Relaxed structures from a DFT study of the aqueous equilibrium [Sn(H2O)6]⁴⁺ ⇌ [Sn(OH)(H2O)5]³⁺ + H⁺

They can include metastable forms and fragments. Learned potentials proposed many of the starting structures.

A dissolved species (14 H, 7 O and 1 Sn atoms, charge +4, singlet), relaxed in B3LYP-D4 in a continuum of water:
22
pbc="F F F"
Sn 0 0.023 0.067
O -0.533 0.164 2.179
O -0.325 -2.024 0.693
O 1.308 1.461 1.019
O 0.321 1.47 -1.505
O 1.917 -0.762 -0.401
O -2.02 0.664 0.052
O -0.708 -0.937 -1.756
H 0.18 0.019 2.831
H -1.306 -0.353 2.482
H 0.028 -2.3 1.563
H -0.103 -2.733 0.058
H 2.062 1.81 0.503
H 0.891 2.221 1.469
H 0.345 2.417 -1.264
H -0.255 1.384 -2.29
H 2.54 -0.19 -0.894
H 1.954 -1.652 -0.805
H -2.315 1.294 0.74
H -2.389 0.968 -0.801
H -0.061 -1.481 -2.246
H -1.53 -1.463 -1.693

A dissolved species (12 H, 6 O and 1 Sn atoms, charge +4, singlet), relaxed in B3LYP-D4 in a continuum of water:
19
pbc="F F F"
Sn -0.075 0.038 -0.023
O 1.806 0.886 -0.341
O -0.732 1.723 1.013
O -1.983 -0.761 0.221
O 0.549 -0.765 1.807
O -0.722 0.945 -1.783
O 0.484 -1.704 -1.033
H 2.574 0.285 -0.444
H 2.079 1.638 0.224
H -0.827 2.57 0.53
H -0.349 1.91 1.895
H -2.541 -0.41 0.945
H -2.094 -1.734 0.19
H 1.507 -0.91 1.951
H 0.066 -1.532 2.177
H -1.515 0.59 -2.235
H -0.049 1.165 -2.46
H 0.647 -1.658 -1.998
H 1.174 -2.274 -0.634

A dissolved species (14 H, 7 O and 1 Sn atoms, charge +4, singlet), relaxed in B3LYP-D4 in a continuum of water:
22
pbc="F F F"
Sn -0.011 0.05 0.004
O -0.58 -2.047 0.187
O 1.02 -0.644 1.771
O -1.667 0.196 1.306
O -0.81 1.973 -0.633
O 1.545 1.498 0.491
O -1.175 -0.29 -1.786
O 1.574 -0.505 -1.279
H -1.505 -2.297 -0.002
H -0.007 -2.705 -0.254
H 0.761 -1.526 2.102
H 1.996 -0.605 1.77
H -1.975 1.083 1.58
H -1.699 -0.39 2.088
H -1.763 2.029 -0.842
H -0.592 2.758 -0.094
H 1.433 2.019 1.31
H 1.82 2.121 -0.21
H -1.074 0.334 -2.532
H -1.17 -1.189 -2.167
H 2.46 -0.64 -0.887
H 1.418 -1.223 -1.925

A dissolved species (14 H, 7 O and 1 Sn atoms, charge +4, singlet), relaxed in B3LYP-D4 in a continuum of water:
22
pbc="F F F"
Sn 0.013 -0.063 0.073
O -0.155 -0.199 2.232
O -0.365 -2.127 0.62
O 0.897 1.733 0.961
O 0.382 1.295 -1.589
O 2.01 -0.664 -0.07
O -1.992 0.537 0.152
O -0.654 -1.153 -1.708
H 0.019 0.615 2.741
H -0.933 -0.641 2.624
H 0.177 -2.547 1.316
H -0.452 -2.758 -0.119
H 1.76 2.036 0.615
H 0.322 2.521 1.027
H -0.064 1.135 -2.442
H 0.352 2.256 -1.421
H 2.594 -0.17 -0.681
H 2.189 -1.619 -0.185
H -2.338 1.086 -0.582
H -2.328 0.91 0.993
H 0.018 -1.354 -2.389
H -1.45 -0.828 -2.172

A dissolved species with 12 outer waters (36 H, 18 O and 1 Sn atoms, charge +4, singlet), relaxed in B3LYP-D4 in a continuum of water:
55
pbc="F F F"
Sn 0.466 0.7 0.151
O 2.442 1.28 -0.226
O 0.264 2.403 1.315
O -1.477 0.08 0.525
O 1.14 -0.315 1.862
O -0.253 1.805 -1.448
O 0.748 -0.945 -1.093
H 2.814 1.083 -1.177
H 3.091 0.934 0.448
H -0.552 3.001 1.118
H 0.329 2.264 2.322
H -2.147 0.679 0.985
H -1.714 -0.896 0.703
H 2.129 -0.294 1.998
H 0.786 -1.254 2.072
H -1.119 1.444 -1.89
H 0.368 2.101 -2.187
H 0.031 -1.137 -1.79
H 1.003 -1.841 -0.684
O -1.126 -1.606 -2.755
H -1.343 -2.469 -2.319
H -0.83 -1.822 -3.653
O -2.314 0.852 -2.583
H -2.062 -0.1 -2.657
H -3.099 0.874 -2.014
O 1.202 -3.312 -0.153
H 2.07 -3.727 -0.275
H 1.036 -3.27 0.818
O 0.509 2.003 3.858
H -0.233 2.324 4.395
H 0.503 1.038 3.966
O -2.094 -2.374 1.006
H -3 -2.518 1.319
H -1.965 -2.952 0.207
O 0.243 -2.67 2.312
H -0.704 -2.661 2.024
H 0.274 -3.025 3.213
O 3.298 0.924 -2.579
H 3.166 0.012 -2.883
H 2.635 1.466 -3.067
O 1.272 2.559 -3.451
H 1.508 3.502 -3.441
H 0.826 2.414 -4.302
O -3.286 1.601 1.644
H -3.348 1.527 2.611
H -4.18 1.416 1.313
O -1.821 3.818 0.903
H -1.937 4.035 -0.036
H -2.503 3.137 1.104
O -1.34 -3.782 -1.167
H -1.64 -4.679 -1.378
H -0.396 -3.856 -0.898
O 3.762 0.13 1.806
H 4.395 -0.582 1.617
H 4.175 0.679 2.493

A dissolved species with 12 outer waters (36 H, 18 O and 1 Sn atoms, charge +4, singlet), relaxed in B3LYP-D4 in a continuum of water:
55
pbc="F F F"
Sn 0.049 -0.183 -0.629
O 2.137 -0.248 -0.703
O -0.028 1.829 -0.14
O -2.04 -0.299 -0.686
O 0.027 -0.61 1.403
O 0.023 0.282 -2.655
O 0.051 -2.226 -1.183
H 2.49 -1.187 -0.804
H 2.638 0.2 0.072
H 0.138 2.506 -0.891
H 0.473 2.132 0.686
H -2.532 0.175 0.089
H -2.347 -1.251 -0.648
H 0.871 -0.934 1.876
H -0.792 -1.079 1.784
H -0.751 0.908 -2.928
H 0.861 0.744 -2.98
H -0.706 -2.754 -0.804
H 0.94 -2.688 -1.066
O -2.178 -1.672 2.252
H -2.259 -1.923 3.185
H -2.745 -0.877 2.12
O -3.279 0.677 1.316
H -2.9 1.487 1.693
H -4.244 0.864 1.153
O 1.325 2.609 1.957
H 0.893 2.412 2.805
H 1.496 3.566 1.969
O -1.729 2.027 -3.3
H -2.546 1.97 -2.778
H -1.224 2.776 -2.916
O 3.293 0.822 1.324
H 4.196 1.167 1.242
H 2.716 1.572 1.609
O -5.888 1.057 0.815
H -6.429 1.217 1.605
H -6.074 1.812 0.233
O 2.207 -1.328 2.584
H 2.782 -0.583 2.285
H 2.153 -1.256 3.551
O 3.22 -3.671 1.517
H 2.862 -2.89 2
H 2.7 -4.427 1.83
O -2.308 -2.903 -0.198
H -2.967 -3.57 -0.446
H -2.384 -2.753 0.771
O 0.356 3.45 -2.097
H 1.086 3.041 -2.616
H 0.628 4.36 -1.898
O 2.557 -2.838 -0.911
H 2.846 -3.242 -0.04
H 3.067 -3.264 -1.617
O 2.08 1.722 -3.416
H 2.928 1.489 -3.003
H 2.26 1.784 -4.368

A dissolved species with 12 outer waters (38 H, 19 O and 1 Sn atoms, charge +4, singlet), relaxed in B3LYP-D4 in a continuum of water:
58
pbc="F F F"
Sn -0.918 0.113 -0.821
O -1.218 0.966 1.216
O -0.938 -1.67 0.349
O 1.078 0.304 -0.111
O -0.643 2.076 -1.54
O 0.249 -0.259 -2.59
O -3.004 0.807 -0.819
O -2.087 -1.233 -2.074
H -0.656 0.489 1.885
H -2.146 0.838 1.539
H -0.567 -1.51 1.27
H -0.407 -2.448 -0.031
H 1.657 -0.512 -0.014
H 1.343 1.003 0.563
H 0.277 2.498 -1.404
H -1.338 2.75 -1.302
H 1.163 0.185 -2.652
H 0.308 -1.204 -2.893
H -3.497 0.493 -0.012
H -3.091 1.801 -0.804
H -1.556 -1.977 -2.464
H -2.895 -1.631 -1.615
O -4.193 -2.264 -0.909
H -3.955 -2.735 -0.094
H -4.806 -1.568 -0.62
O -0.17 -2.843 -3.022
H -0.098 -3.437 -3.784
H 0.201 -3.306 -2.234
O 1.709 3.104 -1.184
H 1.814 4.047 -1.385
H 1.909 2.989 -0.225
O -2.797 3.47 -0.868
H -3.265 4.014 -1.522
H -2.824 3.966 -0.033
O 2.592 -1.813 0.231
H 2.761 -1.713 1.204
H 3.458 -1.777 -0.204
O 1.894 2.247 1.425
H 2.67 1.959 1.967
H 1.243 2.599 2.052
O 3.98 1.23 2.88
H 4.837 1.236 2.423
H 4.152 1.643 3.742
O 0.032 -0.89 2.688
H 1.011 -1.004 2.812
H -0.389 -1.173 3.513
O 2.533 0.959 -2.758
H 2.736 1.235 -3.665
H 2.372 1.792 -2.258
O 2.721 -1.215 2.853
H 3.222 -0.368 2.943
H 3.073 -1.813 3.531
O 0.65 -3.526 -0.541
H 0.645 -4.388 -0.097
H 1.476 -3.059 -0.256
O -3.826 0.287 1.655
H -4.515 0.843 2.054
H -3.965 -0.606 2.011

A dissolved species with 12 outer waters (38 H, 19 O and 1 Sn atoms, charge +4, singlet), relaxed in B3LYP-D4 in a continuum of water:
58
pbc="F F F"
Sn 0.101 -0.62 -0.056
O -0.127 -0.892 2.041
O -0.175 -2.811 0.383
O 1.536 0.788 0.721
O 0.526 0.57 -1.853
O 1.931 -1.539 -0.619
O -1.502 0.724 0.295
O -1.3 -1.464 -1.426
H 0.096 -0.154 2.682
H -1.025 -1.269 2.299
H 0.365 -3.156 1.158
H 0.085 -3.359 -0.39
H 2.36 0.848 0.161
H 1.228 1.733 0.904
H 0.564 1.566 -1.71
H -0.121 0.456 -2.592
H 2.652 -0.917 -0.936
H 1.846 -2.355 -1.196
H -1.49 1.296 1.126
H -1.812 1.309 -0.467
H -1.605 -0.874 -2.174
H -2.126 -1.84 -0.95
O 3.563 0.46 -0.989
H 3.515 0.96 -1.848
H 4.498 0.409 -0.738
O 0.369 3.181 -1.558
H 0.565 3.391 -0.613
H 0.904 3.78 -2.1
O 0.344 0.941 3.889
H 0.249 0.582 4.786
H 1.209 1.382 3.873
O -2.222 2.332 -1.661
H -2.942 2.958 -1.488
H -1.391 2.861 -1.717
O 3.298 1.74 -3.346
H 3.376 2.705 -3.284
H 2.381 1.586 -3.625
O 1.264 -3.773 -1.829
H 1.847 -4.547 -1.771
H 0.957 -3.744 -2.75
O 0.739 3.256 1.117
H -0.103 3.158 1.622
H 1.315 3.836 1.639
O -2.51 -1.886 2.532
H -2.505 -2.69 3.076
H -3.1 -1.269 2.996
O -1.456 2.311 2.381
H -2.28 2.668 2.747
H -0.966 1.88 3.119
O -1.704 0.28 -3.345
H -2.127 1.087 -2.971
H -2.014 0.162 -4.255
O -3.302 -2.405 -0.11
H -3.093 -2.222 0.836
H -4.133 -1.937 -0.286
O 1.27 -3.755 2.385
H 0.922 -4.585 2.748
H 1.257 -3.133 3.131
